Relaxed point defects in Sb2AsSe2 (C2/m)

Each is one defect in a periodic cell, named by the atoms that it adds and removes. Nearby atoms may have rearranged, and its site needn't be the most stable one. Unless it was free, the lattice is the bulk crystal's, which may come from another functional.

One interstitial As atom (As11Sb20Se20, charge -3), relaxed in r2SCAN+rVV10:
51
Lattice="11.1444 0 -0.0704 5.5722 -10.0872 -0.0352 5.2625 0 -11.8627" pbc="T T T"
As 17.842 -4.053 -11.867
As 15.098 -0.071 -11.904
As 6.492 -0.045 -11.863
As 17.67 -8.096 -11.848
Sb 12.795 -4.282 -10.81
Sb 12.576 -8.065 -10.28
Sb 18.239 -6.073 -10.103
Sb 7.094 -2.044 -10.066
Sb 12.56 -0.054 -10.05
Se 9.982 -8.048 -9.262
Se 15.638 -6.042 -9.253
Se 15.624 -2.037 -9.235
Se 10.002 -0.032 -9.193
Se 9.972 -3.955 -9.088
As 12.843 -3.872 -8.116
Sb 9.68 -5.996 -7.369
Sb 15.363 -8.083 -7.298
Sb 15.487 -4.063 -7.263
Sb 4.207 -0.006 -7.247
Se 12.345 -5.976 -7.054
Sb 9.637 -2.117 -7.12
Se 12.316 -10.049 -6.88
Se 17.909 -8.102 -6.916
Se 7.091 -4.003 -6.77
Se 12.275 -1.879 -6.573
Se 9.668 -8.028 -5.072
Se 15.256 -6.057 -5.12
Se 4.102 -1.987 -5.088
Se 15.139 -9.971 -5.03
Se 9.769 -4.041 -5.049
Sb 6.676 -2.048 -4.758
Sb 17.694 -9.913 -4.662
Sb 6.671 -5.95 -4.63
Sb 12.163 -8.134 -4.53
Sb 12.292 -3.942 -4.435
Se 11.951 -10.07 -2.733
Se 6.421 -3.993 -2.744
Se 6.446 -7.984 -2.586
Se 12.015 -6.071 -2.633
Se 11.97 -1.972 -2.642
Sb 9.367 -6.103 -1.903
Sb 9.335 -2.017 -1.878
Sb 9.302 -10.069 -1.825
Sb 3.734 -4.052 -1.774
Sb 14.774 -8.129 -1.742
As 6.729 -6.342 -0.45
As 9.932 -4.06 -0.184
As 9.806 -8.095 -0.097
As 4.223 -6.088 -0.062
As 4.309 -2.036 -0.077
As 6.837 -1.97 -0.084

One interstitial As atom (As11Sb20Se20, charge +2, atomic moments summing to 0.6 μB), relaxed in r2SCAN+rVV10:
51
Lattice="11.1444 0 -0.0704 5.5722 -10.0872 -0.0352 5.2625 0 -11.8627" pbc="T T T"
As 17.618 -4.098 -11.868
As 9.564 -6.011 -11.843
As 12.028 -2.022 -11.781
As 17.73 -8.077 -11.603
As 11.996 -6.167 -11.626
As 11.68 -9.956 -11.443
Sb 12.356 -3.99 -9.967
Sb 6.893 -2.127 -10.015
Sb 17.963 -5.97 -9.91
Sb 12.398 -0.112 -9.889
Sb 12.218 -7.97 -9.589
Se 15.411 -6.069 -9.228
Se 9.852 -4.067 -9.152
Se 15.564 -2.07 -9.17
Se 9.857 -0.021 -9.2
Se 9.716 -8.069 -9.023
Sb 15.306 -8.107 -7.24
Sb 15.277 -4.112 -7.24
Sb 9.711 -2.018 -7.214
Sb 9.704 -6.051 -7.085
Se 17.869 -8.108 -7.017
Se 12.273 -6.075 -6.991
Sb 4.155 -0.105 -7.037
Se 6.717 -4.121 -6.889
Se 12.294 -2.072 -6.942
Se 6.728 -0.063 -6.868
Se 15.276 -6.069 -5.105
Se 9.708 -0.061 -5.132
Se 9.737 -8.125 -4.984
Sb 12.282 -0.103 -4.957
Sb 12.316 -8.123 -4.87
Se 9.733 -4.01 -4.945
Se 4.169 -2.067 -4.938
Sb 6.686 -5.982 -4.833
Sb 12.289 -4.043 -4.703
Sb 6.744 -2.07 -4.698
Se 5.925 -8.212 -2.942
Se 12.162 -6.082 -2.816
Se 12.218 -2.004 -2.786
Se 6.798 -0.044 -2.825
Se 6.588 -4.108 -2.729
Sb 9.693 -2.089 -2.107
Sb 4.25 -0.033 -2.055
Sb 9.688 -6.068 -2.045
Sb 4.077 -4.106 -1.916
Sb 14.611 -8.056 -1.641
As 7.516 -8.57 -1.261
As 10.108 -8.103 -0.284
As 9.924 -4.052 -0.237
As 4.342 -2.017 -0.196
As 9.671 -0.142 -0.169

One interstitial Se atom (As10Sb20Se21, charge +2), relaxed in r2SCAN+rVV10:
51
Lattice="11.1444 0 -0.0704 5.5722 -10.0872 -0.0352 5.2625 0 -11.8627" pbc="T T T"
As 17.606 -8.108 -11.88
As 12.047 -6.132 -11.754
As 12.314 -2.059 -11.837
Se 7.045 -2.136 -11.303
Sb 17.88 -5.998 -10.209
Sb 12.453 -0.019 -10.053
Sb 12.286 -8.195 -9.987
Sb 12.411 -4.066 -10.006
Se 15.392 -6.021 -9.329
Se 9.8 -8.102 -9.182
Se 9.892 -3.978 -9.219
Se 9.941 -0.052 -9.218
Se 15.463 -1.914 -9.118
Sb 6.865 -1.856 -8.613
Sb 15.298 -8.08 -7.38
Sb 9.713 -5.985 -7.258
Sb 15.169 -4.069 -7.261
Sb 9.784 -2.004 -7.164
Sb 9.522 -10.006 -7.097
Se 6.65 -4.038 -7.057
Se 17.851 -8.011 -7.038
Se 12.272 -6.087 -6.972
Se 12.338 -2.036 -6.899
Se 12.146 -9.944 -6.761
Se 15.217 -10.043 -5.163
Se 15.215 -6.027 -5.153
Se 9.67 -4.026 -5.085
Se 9.578 -7.97 -5.027
Se 4.089 -2.057 -5.018
Sb 12.144 -7.938 -4.758
Sb 12.233 -3.999 -4.782
Sb 12.201 -0.002 -4.806
Sb 6.604 -6.171 -4.737
Sb 6.64 -2 -4.594
Se 12.024 -1.992 -2.884
Se 12.098 -10.075 -2.796
Se 6.455 -8.066 -2.803
Se 6.531 -4.087 -2.768
Se 12.027 -6.015 -2.736
Sb 9.465 -2.019 -2.096
Sb 15.062 -8.004 -2.038
Sb 9.454 -6.131 -1.966
Sb 4.083 -4.009 -1.903
Sb 4.05 -0.07 -1.944
As 12.2 -4.335 -0.524
As 9.811 -4.026 -0.298
As 9.831 -0.015 -0.298
As 6.676 -9.971 -0.245
As 9.914 -8.13 -0.195
As 4.354 -6.054 -0.138
As 4.609 -2.027 -0.11

One interstitial Se atom (As10Sb20Se21, charge +4), loosely relaxed in r2SCAN+rVV10:
51
Lattice="11.1444 0 -0.0704 5.5722 -10.0872 -0.0352 5.2625 0 -11.8627" pbc="T T T"
As 17.659 -7.973 -11.82
As 11.949 -5.83 -11.75
As 17.485 -4.178 -11.81
As 12.004 -1.903 -11.811
Sb 13.767 -9.371 -10.672
Sb 18.144 -9.973 -10.15
Sb 6.613 -2.192 -10.004
Sb 17.817 -6.062 -9.925
Sb 12.259 -3.809 -9.95
Se 12.332 -7.21 -9.663
Se 15.322 -1.961 -9.193
Se 10.106 -8.02 -9.136
Se 15.334 -6.052 -9.114
Se 9.768 -3.934 -9.128
Se 15.715 -9.921 -8.98
Sb 15.255 -3.97 -7.266
Sb 9.666 -6.027 -7.212
Sb 9.739 -10.048 -7.076
Sb 9.689 -2.063 -7.015
Se 12.294 -10.064 -6.887
Sb 15.211 -7.907 -6.915
Se 6.67 -4.013 -6.924
Se 17.789 -8.014 -6.78
Se 12.26 -5.838 -6.801
Se 12.245 -1.952 -6.835
Se 9.681 -8.009 -5.03
Se 15.219 -5.934 -4.968
Se 9.615 -3.95 -4.964
Se 4.106 -1.914 -4.997
Se 15.213 -10.039 -4.937
Sb 6.686 -1.989 -4.853
Sb 12.204 -4.035 -4.802
Sb 17.769 -9.983 -4.738
Sb 12.239 -7.991 -4.705
Sb 6.651 -5.983 -4.625
Se 12.171 -10.055 -2.867
Se 11.992 -6.014 -2.751
Se 6.518 -7.991 -2.665
Se 6.431 -3.97 -2.675
Se 11.964 -1.936 -2.566
Sb 4.092 -0.053 -2.297
Sb 9.47 -5.868 -2.084
Sb 15.143 -7.962 -2.042
Sb 3.939 -4.005 -1.855
Sb 9.333 -2.003 -1.864
As 10.047 -8.076 -0.552
As 0.984 -0.566 -0.381
As 15.365 -9.986 -0.236
As 4.322 -1.832 -0.227
As 4.256 -6.021 -0.065
As 9.788 -4.044 -0.118

One interstitial Se atom (As10Sb20Se21, charge -2), loosely relaxed in r2SCAN+rVV10:
51
Lattice="11.1444 0 -0.0704 5.5722 -10.0872 -0.0352 5.2625 0 -11.8627" pbc="T T T"
As 11.957 -6.133 -11.857
As 11.967 -1.956 -11.859
As 17.507 -8.055 -11.826
As 17.544 -4.041 -11.802
As 6.356 -0.028 -11.766
Sb 12.361 -4.049 -10.179
Sb 17.835 -10.067 -10.049
Sb 12.223 -8.113 -9.986
Sb 17.816 -6.059 -10.002
Sb 6.709 -2.012 -9.954
Se 15.329 -10.043 -9.185
Se 9.708 -8.103 -9.182
Se 9.902 -4.021 -9.183
Se 15.383 -1.991 -9.167
Se 15.36 -6.054 -9.137
Se 12.298 -6.535 -7.216
Sb 9.714 -6.093 -7.179
Sb 15.537 -4.042 -7.166
Sb 9.798 -2.007 -7.162
Se 12.763 -4.037 -7.102
Se 12.443 -1.494 -7.12
Sb 15.238 -8.158 -7.049
Sb 4.106 -0.002 -7.017
Se 12.399 -10.075 -6.861
Se 17.909 -8.051 -6.88
Se 7.133 -4.053 -6.804
Se 9.697 -8.086 -5.022
Se 15.287 -6.022 -5.047
Se 9.957 -4.04 -5.038
Se 4.217 -1.998 -4.976
Se 9.734 -0.017 -5.035
Sb 17.97 -9.87 -4.827
Sb 12.372 -8.204 -4.845
Sb 6.781 -5.994 -4.779
Sb 6.832 -2.004 -4.801
Sb 12.461 -3.984 -4.285
Se 12.166 -10.068 -2.797
Se 6.555 -8.026 -2.714
Se 12.123 -6.157 -2.668
Se 6.58 -4.025 -2.741
Se 12.106 -1.893 -2.57
Sb 9.634 -10.066 -2.12
Sb 15.162 -8.104 -2.062
Sb 9.586 -6.072 -2.036
Sb 4.079 -4.056 -1.99
Sb 9.575 -2.034 -1.99
As 9.829 -8.092 -0.249
As 4.271 -6.084 -0.191
As 9.854 -4.068 -0.209
As 4.287 -1.992 -0.241
As 9.811 -0.013 -0.189

One interstitial Se atom (As10Sb20Se21, charge -4), loosely relaxed in r2SCAN+rVV10:
51
Lattice="11.1444 0 -0.0704 5.5722 -10.0872 -0.0352 5.2625 0 -11.8627" pbc="T T T"
As 15.096 -0.093 -11.893
As 17.674 -8.134 -11.839
As 17.865 -4.08 -11.85
As 6.515 -0.085 -11.824
Sb 12.719 -4.266 -10.895
Sb 12.599 -8.111 -10.265
Sb 18.25 -6.107 -10.087
Sb 12.565 -0.11 -10.081
Sb 7.201 -2.05 -10.031
Se 15.628 -6.039 -9.273
Se 15.823 -2.045 -9.252
Se 9.988 -8.029 -9.216
Se 10.022 -0.013 -9.184
Se 9.924 -3.997 -9.043
Se 12.943 -3.381 -8.5
Sb 15.464 -3.985 -7.37
Sb 15.399 -8.032 -7.253
Sb 9.743 -6.003 -7.294
Sb 9.765 -10.038 -7.227
Sb 9.653 -2.06 -7.161
Se 12.313 -10.022 -6.876
Se 17.934 -8.087 -6.886
Se 12.302 -6.14 -6.751
Se 6.985 -4.039 -6.759
Se 12.256 -1.756 -6.55
Se 15.267 -6.089 -5.088
Se 4.079 -1.981 -5.078
Se 15.115 -9.974 -5.008
Se 9.639 -8.165 -5.019
Se 9.735 -4.016 -5.032
Sb 12.205 -8.041 -4.778
Sb 6.678 -5.918 -4.693
Sb 17.66 -9.985 -4.556
Sb 12.275 -4.015 -4.573
Sb 6.618 -1.974 -4.585
Se 11.909 -10.085 -2.698
Se 11.988 -6.066 -2.71
Se 6.421 -3.998 -2.745
Se 11.961 -2.024 -2.643
Se 6.438 -8.007 -2.523
Sb 9.371 -6.073 -1.906
Sb 9.355 -2.025 -1.892
Sb 3.781 -0.01 -1.834
Sb 14.745 -8.173 -1.724
Sb 3.665 -4.09 -1.719
As 6.71 -6.439 -0.456
As 9.894 -4.057 -0.159
As 6.816 -1.961 -0.183
As 9.8 -8.104 -0.116
As 4.342 -2.06 -0.097
As 4.223 -6.129 -0.043

Sb in place of one Se atom (As10Sb21Se19, charge +1), relaxed in r2SCAN+rVV10:
50
Lattice="11.1444 0 -0.0704 5.5722 -10.0872 -0.0352 5.2625 0 -11.8627" pbc="T T T"
As 11.967 -1.893 -11.858
As 12.058 -6.094 -11.837
As 17.629 -4.047 -11.777
As 17.58 -8.034 -11.735
As 6.44 -0.02 -11.716
Sb 12.459 -4.055 -10.124
Sb 17.899 -10.072 -9.989
Sb 12.343 -8.083 -9.991
Sb 17.921 -6.031 -9.959
Sb 6.773 -2.027 -9.92
Se 9.847 -8.067 -9.178
Se 15.404 -6.056 -9.21
Se 9.982 -4.023 -9.243
Se 15.422 -2.048 -9.185
Se 9.833 -0.044 -9.167
Sb 15.296 -8.092 -7.24
Sb 9.752 -6.094 -7.218
Sb 15.295 -4.059 -7.199
Sb 4.179 -0.072 -7.151
Sb 9.733 -2.047 -7.142
Se 17.864 -8.118 -7.002
Se 6.698 -4.162 -6.953
Se 12.307 -10.081 -6.935
Se 12.328 -6.123 -6.888
Se 12.303 -2.066 -6.897
Se 9.635 -8.049 -5.057
Se 15.236 -6.101 -5.075
Se 9.707 -0.031 -5.051
Se 9.704 -4.064 -5.009
Se 4.152 -2.022 -4.998
Sb 17.852 -10.067 -4.843
Sb 12.179 -7.991 -4.812
Sb 6.666 -6.05 -4.797
Sb 12.259 -3.989 -4.727
Sb 6.717 -2.007 -4.692
Se 6.546 -8.096 -2.772
Se 12.11 -6.096 -2.775
Se 6.558 -4.069 -2.775
Se 12.191 -2.016 -2.784
Sb 6.81 -0.151 -2.437
Sb 15.206 -8.07 -2.029
Sb 9.601 -6.07 -1.95
Sb 4.059 -4.047 -1.97
Sb 9.701 -2.036 -2.008
Sb 9.601 -10.013 -1.943
As 4.357 -6.051 -0.163
As 9.942 -4.046 -0.196
As 4.264 -2.03 -0.161
As 9.902 -0.02 -0.207
As 9.886 -8.049 -0.1

Sb in place of one Se atom (As10Sb21Se19, charge +3), relaxed in r2SCAN+rVV10:
50
Lattice="11.1444 0 -0.0704 5.5722 -10.0872 -0.0352 5.2625 0 -11.8627" pbc="T T T"
As 17.546 -8.078 -11.762
As 12.053 -6.084 -11.837
As 17.596 -4.01 -11.821
As 11.852 -1.873 -11.778
As 6.464 -0.017 -11.731
Sb 12.471 -4.06 -10.116
Sb 12.339 -8.104 -10.007
Sb 17.856 -6.015 -10.024
Sb 17.852 -10.035 -9.929
Sb 6.738 -2.035 -9.934
Se 15.37 -10.08 -9.167
Se 9.826 -8.067 -9.176
Se 15.366 -5.991 -9.176
Se 10.012 -4.03 -9.217
Se 15.385 -2.035 -9.211
Sb 15.301 -8.079 -7.189
Sb 9.731 -6.1 -7.196
Sb 15.289 -4.044 -7.212
Sb 4.168 -0.039 -7.19
Sb 9.737 -2.042 -7.141
Se 17.872 -8.063 -7.037
Se 12.314 -6.118 -6.902
Se 6.743 -4.035 -6.911
Se 12.312 -2.053 -6.922
Se 6.733 -0.055 -6.891
Se 9.683 -8.053 -5.047
Se 15.252 -6.056 -5.039
Se 9.683 -4.006 -4.983
Se 9.722 -0.029 -5.034
Sb 12.232 -7.958 -4.902
Se 4.057 -2.013 -4.941
Sb 12.299 -0.008 -4.873
Sb 6.671 -6.086 -4.695
Sb 12.252 -3.99 -4.741
Sb 6.587 -2.074 -4.739
Se 6.62 -8.101 -2.768
Se 12.153 -6.104 -2.808
Se 12.245 -2.01 -2.816
Se 6.573 -4.06 -2.743
Sb 7.001 -0.271 -2.216
Sb 15.276 -8.033 -2.067
Sb 9.646 -6.107 -2.036
Sb 4.05 -4.064 -1.968
Sb 9.767 -2.029 -2.014
Sb 4.1 -0.023 -1.933
As 9.841 -8.098 -0.177
As 4.358 -6.075 -0.151
As 9.918 -4.105 -0.234
As 9.925 -0.013 -0.233
As 4.169 -2.058 -0.139

Sb in place of one Se atom (As10Sb21Se19, charge -1), relaxed in r2SCAN+rVV10:
50
Lattice="11.1444 0 -0.0704 5.5722 -10.0872 -0.0352 5.2625 0 -11.8627" pbc="T T T"
As 17.567 -8.09 -11.79
As 17.623 -4.065 -11.783
As 12.057 -6.042 -11.71
As 12.017 -2.07 -11.748
As 6.455 -0.024 -11.746
Sb 12.345 -8.103 -9.977
Sb 17.895 -6.087 -9.989
Sb 12.34 -0.029 -9.987
Sb 12.308 -4.047 -9.881
Sb 6.768 -2.022 -9.937
Se 9.853 -8.101 -9.172
Se 15.391 -6.094 -9.224
Se 9.788 -3.998 -9.164
Se 15.421 -2.013 -9.201
Se 9.855 -0.024 -9.151
Sb 15.278 -8.072 -7.21
Sb 9.739 -6.087 -7.213
Sb 15.302 -4.038 -7.234
Se 12.285 -5.975 -7.084
Sb 9.686 -2.035 -7.141
Sb 4.188 -0.019 -7.094
Se 17.855 -8.107 -6.968
Se 6.701 -4.148 -7.007
Se 12.262 -2.017 -6.919
Se 6.744 -0.015 -6.888
Se 15.279 -6.061 -5.1
Se 9.711 -4.056 -5.052
Se 15.286 -10.082 -5.039
Se 9.734 -8.064 -5.042
Se 4.168 -2.042 -5.008
Sb 12.272 -4.058 -4.856
Sb 17.856 -10.084 -4.797
Sb 6.705 -6.027 -4.841
Sb 12.301 -8.099 -4.681
Sb 6.73 -1.971 -4.665
Se 6.586 -8.055 -2.77
Se 12.106 -6.046 -2.794
Se 6.552 -4.053 -2.787
Se 12.156 -2.061 -2.824
Sb 6.781 -0.005 -2.575
Sb 15.244 -8.053 -2.029
Sb 9.611 -6.067 -1.962
Sb 9.668 -2.051 -1.998
Sb 4.063 -4.049 -1.947
Sb 4.043 -0.019 -1.935
As 9.878 -8.085 -0.169
As 9.938 -4.054 -0.176
As 4.325 -2.038 -0.151
As 9.92 -0.009 -0.221
As 4.375 -6.054 -0.143

Sb in place of one Se atom (As10Sb21Se19, charge +2, atomic moments summing to 0.6 μB), relaxed in r2SCAN+rVV10:
50
Lattice="11.1444 0 -0.0704 5.5722 -10.0872 -0.0352 5.2625 0 -11.8627" pbc="T T T"
As 12.05 -6.094 -11.847
As 17.609 -4.028 -11.804
As 11.871 -1.877 -11.799
As 17.558 -8.05 -11.745
As 6.447 -0.018 -11.722
Sb 12.479 -4.065 -10.135
Sb 12.339 -8.09 -10.003
Sb 17.894 -6.01 -9.992
Sb 17.856 -10.041 -9.945
Sb 6.756 -2.029 -9.934
Se 9.834 -8.066 -9.176
Se 15.388 -6.011 -9.186
Se 10.015 -4.035 -9.225
Se 15.403 -2.043 -9.199
Se 9.8 -0.007 -9.142
Sb 15.297 -8.08 -7.205
Sb 9.737 -6.1 -7.202
Sb 15.288 -4.047 -7.21
Sb 4.175 -0.048 -7.181
Sb 9.735 -2.048 -7.145
Se 17.866 -8.087 -7.022
Se 12.32 -6.129 -6.894
Se 6.723 -4.082 -6.909
Se 12.307 -2.054 -6.911
Se 6.734 -0.032 -6.897
Se 9.673 -8.055 -5.052
Se 15.256 -6.077 -5.047
Se 9.699 -4.031 -5.001
Se 4.101 -2.009 -4.972
Se 9.724 -0.032 -5.045
Sb 12.221 -7.966 -4.881
Sb 12.301 -0.001 -4.859
Sb 6.677 -6.08 -4.712
Sb 12.263 -3.993 -4.732
Sb 6.645 -2.057 -4.721
Se 6.583 -8.105 -2.768
Se 12.135 -6.095 -2.799
Se 12.24 -2.013 -2.808
Se 6.567 -4.065 -2.748
Sb 6.915 -0.262 -2.275
Sb 15.236 -8.057 -2.055
Sb 9.638 -10.054 -1.951
Sb 9.629 -6.089 -1.998
Sb 4.048 -4.061 -1.966
Sb 9.751 -2.032 -2.042
As 4.35 -6.067 -0.158
As 9.928 -4.06 -0.234
As 9.909 -0.024 -0.236
As 9.858 -8.065 -0.139
As 4.181 -2.04 -0.147

As in place of one Sb atom (As11Sb19Se20, charge -2), loosely relaxed in r2SCAN+rVV10:
50
Lattice="11.1444 0 -0.0704 5.5722 -10.0872 -0.0352 5.2625 0 -11.8627" pbc="T T T"
As 17.619 -8.078 -11.763
As 12.044 -6.064 -11.765
As 17.614 -4.006 -11.806
As 12.035 -10.082 -11.718
As 12.045 -2.009 -11.749
Sb 17.876 -6.021 -10.008
Sb 12.307 -4.043 -9.98
Sb 12.246 -8.055 -9.917
Sb 6.674 -2.016 -9.891
Sb 12.291 -0.003 -9.908
Se 15.353 -10.084 -9.176
Se 15.389 -6.035 -9.22
Se 9.82 -4.034 -9.165
Se 9.782 -8.121 -9.12
Se 15.346 -1.942 -9.138
Sb 15.285 -3.981 -7.357
Sb 9.715 -6.102 -7.324
Sb 15.197 -8.144 -7.099
Se 17.816 -8.12 -7.034
Se 12.262 -6.075 -6.967
Sb 9.629 -1.952 -7.049
Se 12.26 -1.995 -6.991
Se 6.692 -4.021 -6.941
Se 6.729 -0.008 -6.83
As 4 0 -6.622
Sb 12.486 -0.003 -5.184
Se 15.293 -10.075 -5.145
Se 9.738 -8.186 -5.058
Se 15.275 -6.061 -5.028
Se 9.702 -4.016 -4.99
Se 4.189 -1.88 -5.036
Sb 12.383 -8.15 -4.945
Sb 6.825 -1.919 -4.912
Sb 12.245 -4.032 -4.683
Sb 6.674 -6.056 -4.646
Se 6.625 -8.081 -2.787
Se 12.137 -6.071 -2.822
Se 6.57 -4.033 -2.773
Se 12.2 -2.032 -2.8
Se 6.642 -0.007 -2.797
Sb 15.284 -8.069 -2.071
Sb 9.713 -10.084 -2.044
Sb 9.658 -6.041 -1.984
Sb 4.096 -4.061 -1.96
Sb 9.717 -2.03 -2.046
As 9.941 -8.077 -0.213
As 4.354 -6.076 -0.16
As 9.924 -4.018 -0.194
As 4.369 -2.01 -0.197
As 9.941 -0.001 -0.241

As in place of one Sb atom (As11Sb19Se20, charge -4), loosely relaxed in r2SCAN+rVV10:
50
Lattice="11.1444 0 -0.0704 5.5722 -10.0872 -0.0352 5.2625 0 -11.8627" pbc="T T T"
As 12.036 -10.069 -11.665
As 17.611 -8.049 -11.721
As 12.025 -6.043 -11.692
As 17.589 -3.992 -11.72
As 12.04 -1.998 -11.697
Sb 17.774 -10.068 -9.894
Sb 12.185 -8.046 -9.852
Sb 17.774 -6.021 -9.914
Sb 12.193 -4.016 -9.883
Sb 6.587 -1.99 -9.801
Se 15.277 -6.029 -9.16
Se 9.697 -4.057 -9.124
Se 9.698 -0.008 -9.124
Se 9.707 -8.156 -9.043
Se 15.251 -1.932 -9.049
Sb 15.142 -8.154 -7.06
Sb 9.564 -6.187 -7.097
Sb 15.136 -4.05 -7.111
Se 17.863 -8.067 -7.02
Se 12.253 -6.032 -6.954
Sb 9.566 -2.073 -7.007
Se 12.273 -1.991 -6.97
Se 12.286 -10.074 -6.917
Se 6.678 -4 -6.91
As 4.065 -0.076 -6.811
Sb 18.039 -10.053 -5.132
Se 9.72 -8.185 -5.106
Se 15.301 -6.079 -5.068
Se 4.128 -1.929 -5.053
Se 9.733 -0.014 -5.07
Sb 12.43 -8.044 -4.994
Se 9.708 -4.056 -5.013
Sb 6.859 -1.936 -4.954
Sb 6.816 -5.991 -4.867
Sb 12.382 -3.981 -4.903
Se 12.267 -6.043 -2.862
Se 12.284 -2.023 -2.856
Se 12.29 -10.078 -2.848
Se 6.722 -8.056 -2.822
Se 6.684 -4.036 -2.829
Sb 15.381 -8.086 -2.142
Sb 9.778 -6.062 -2.082
Sb 9.793 -2.03 -2.106
Sb 4.225 -0.009 -2.057
Sb 4.195 -4.052 -2.044
As 9.95 -8.08 -0.267
As 9.927 -4.037 -0.266
As 9.955 -0.009 -0.283
As 4.363 -6.073 -0.235
As 4.381 -2.026 -0.238

As in place of one Sb atom (As11Sb19Se20, charge -6), relaxed in r2SCAN+rVV10:
50
Lattice="11.1444 0 -0.0704 5.5722 -10.0872 -0.0352 5.2625 0 -11.8627" pbc="T T T"
As 17.715 -8.158 -11.916
As 17.736 -4.098 -11.893
As 12.154 -2.09 -11.879
As 12.161 -6.142 -11.845
As 6.606 -0.078 -11.838
Sb 18.417 -6.139 -10.268
Sb 12.818 -8.144 -10.163
Sb 12.841 -4.101 -10.213
Sb 12.89 -0.073 -10.244
Sb 7.264 -2.102 -10.129
Se 15.621 -6.084 -9.276
Se 15.663 -2.03 -9.281
Se 10.082 -8.079 -9.24
Se 10.063 -4.028 -9.243
Se 10.085 -0.02 -9.209
Sb 15.354 -8.095 -7.37
Sb 15.371 -4.062 -7.365
Sb 9.799 -6.067 -7.331
Sb 9.791 -2.034 -7.328
Sb 4.219 -0.023 -7.283
Se 17.882 -8.074 -6.883
Se 12.321 -6.044 -6.873
Se 6.755 -4.068 -6.838
Se 12.319 -2.046 -6.839
Se 6.745 -0.015 -6.82
Se 15.228 -6.043 -5.153
Se 9.661 -8.08 -5.144
Se 9.656 -4.048 -5.116
Se 4.091 -2.015 -5.098
Se 9.665 -0.004 -5.108
Sb 12.185 -4.037 -4.662
Sb 17.763 -10.079 -4.64
Sb 12.186 -8.095 -4.608
Sb 6.614 -6.04 -4.629
Sb 6.621 -1.984 -4.578
Se 6.328 -8.073 -2.705
Se 11.888 -6.072 -2.738
Se 6.317 -4.029 -2.711
Se 11.909 -2.022 -2.743
Se 6.303 -0.001 -2.732
Sb 14.69 -8 -1.829
Sb 9.118 -6.067 -1.76
Sb 9.126 -1.973 -1.784
Sb 3.537 -3.913 -1.743
As 9.048 -10.048 -1.498
As 15.362 -10.023 -0.178
As 9.785 -8.103 -0.094
As 4.231 -5.965 -0.101
As 9.808 -4.006 -0.127
As 4.221 -1.884 -0.067

As in place of one Sb atom (As11Sb19Se20, charge -8), loosely relaxed in r2SCAN+rVV10:
50
Lattice="11.1444 0 -0.0704 5.5722 -10.0872 -0.0352 5.2625 0 -11.8627" pbc="T T T"
As 17.731 -8.167 -11.883
As 12.174 -6.122 -11.857
As 17.751 -4.089 -11.864
As 12.155 -2.065 -11.869
As 6.599 -0.075 -11.797
Sb 18.473 -6.132 -10.264
Sb 12.779 -8.114 -10.151
Sb 12.901 -4.073 -10.244
Sb 12.91 -0.071 -10.191
Sb 7.225 -2.088 -10.095
Se 10.081 -8.09 -9.29
Se 15.628 -6.069 -9.282
Se 15.623 -2.007 -9.324
Se 10.037 -4.022 -9.224
Se 9.981 -0.018 -9.173
Sb 9.837 -6.106 -7.573
Sb 15.421 -4.01 -7.605
Sb 15.234 -8.183 -7.231
Sb 9.677 -1.972 -7.173
Se 17.836 -8.117 -6.99
Se 12.326 -6.089 -6.922
Se 6.766 -4.016 -6.909
Se 12.285 -2.006 -6.944
Se 6.71 -0.016 -6.729
As 3.888 -0.001 -6.372
Se 15.253 -10.077 -5.199
Sb 18.006 -10.084 -5.189
Se 15.188 -6.056 -5.076
Se 9.638 -4.049 -5.05
Se 9.713 -8.166 -4.95
Se 4.154 -1.91 -4.934
Sb 12.364 -8.163 -4.81
Sb 6.8 -1.868 -4.783
Sb 12.133 -4.055 -4.455
Sb 6.531 -6.019 -4.413
Se 12.04 -10.086 -2.799
Se 6.343 -8.074 -2.687
Se 11.92 -6.096 -2.748
Se 6.315 -4.021 -2.682
Se 11.903 -2.059 -2.683
Sb 14.704 -8.012 -1.847
Sb 9.077 -6.038 -1.75
Sb 9.157 -1.987 -1.821
Sb 9.079 -10.04 -1.737
Sb 3.507 -3.973 -1.689
As 15.36 -10.035 -0.177
As 9.812 -8.024 -0.093
As 4.229 -6.011 -0.084
As 9.795 -3.99 -0.128
As 4.241 -1.946 -0.059

As in place of one Se atom (As11Sb20Se19, charge -1), relaxed in r2SCAN+rVV10:
50
Lattice="11.1444 0 -0.0704 5.5722 -10.0872 -0.0352 5.2625 0 -11.8627" pbc="T T T"
As 17.598 -8.088 -11.817
As 12.052 -6.054 -11.753
As 17.617 -4.059 -11.8
As 12.043 -2.05 -11.776
As 6.46 -0.022 -11.773
Sb 12.351 -8.105 -10.003
Sb 17.894 -6.081 -10.004
Sb 6.772 -2.02 -9.957
Sb 12.345 -0.019 -9.999
Sb 12.323 -4.041 -9.945
Se 9.87 -8.089 -9.173
Se 15.399 -6.087 -9.224
Se 9.821 -4.011 -9.18
Se 15.433 -2.008 -9.204
Se 9.861 -0.013 -9.16
Sb 15.285 -8.074 -7.213
Sb 9.769 -6.076 -7.197
Sb 15.33 -4.037 -7.226
Sb 9.706 -2.034 -7.158
Sb 4.19 -0.011 -7.106
Se 17.86 -8.097 -6.968
Se 12.311 -6.003 -7.015
Se 6.732 -4.116 -6.982
Se 12.279 -2.022 -6.929
Se 6.745 -0.012 -6.882
Se 15.282 -6.054 -5.098
Se 9.717 -4.045 -5.054
Se 9.738 -8.067 -5.034
Se 4.162 -2.035 -5.006
Se 9.714 -0.001 -5.027
Sb 12.283 -4.073 -4.854
Sb 6.707 -6.02 -4.837
Sb 12.284 -0.003 -4.76
Sb 12.301 -8.184 -4.628
Sb 6.721 -1.914 -4.601
Se 6.564 -8.062 -2.776
Se 12.119 -6.061 -2.798
Se 6.546 -4.044 -2.775
Se 12.13 -2.05 -2.819
As 6.681 -0.012 -2.677
Sb 15.218 -8.066 -2.035
Sb 9.626 -6.064 -1.989
Sb 9.644 -2.037 -1.994
Sb 4.133 -0.013 -2.035
Sb 4.058 -4.045 -1.947
As 9.913 -8.107 -0.232
As 4.366 -6.061 -0.155
As 9.93 -4.052 -0.193
As 4.356 -2.003 -0.195
As 9.918 -0.004 -0.212
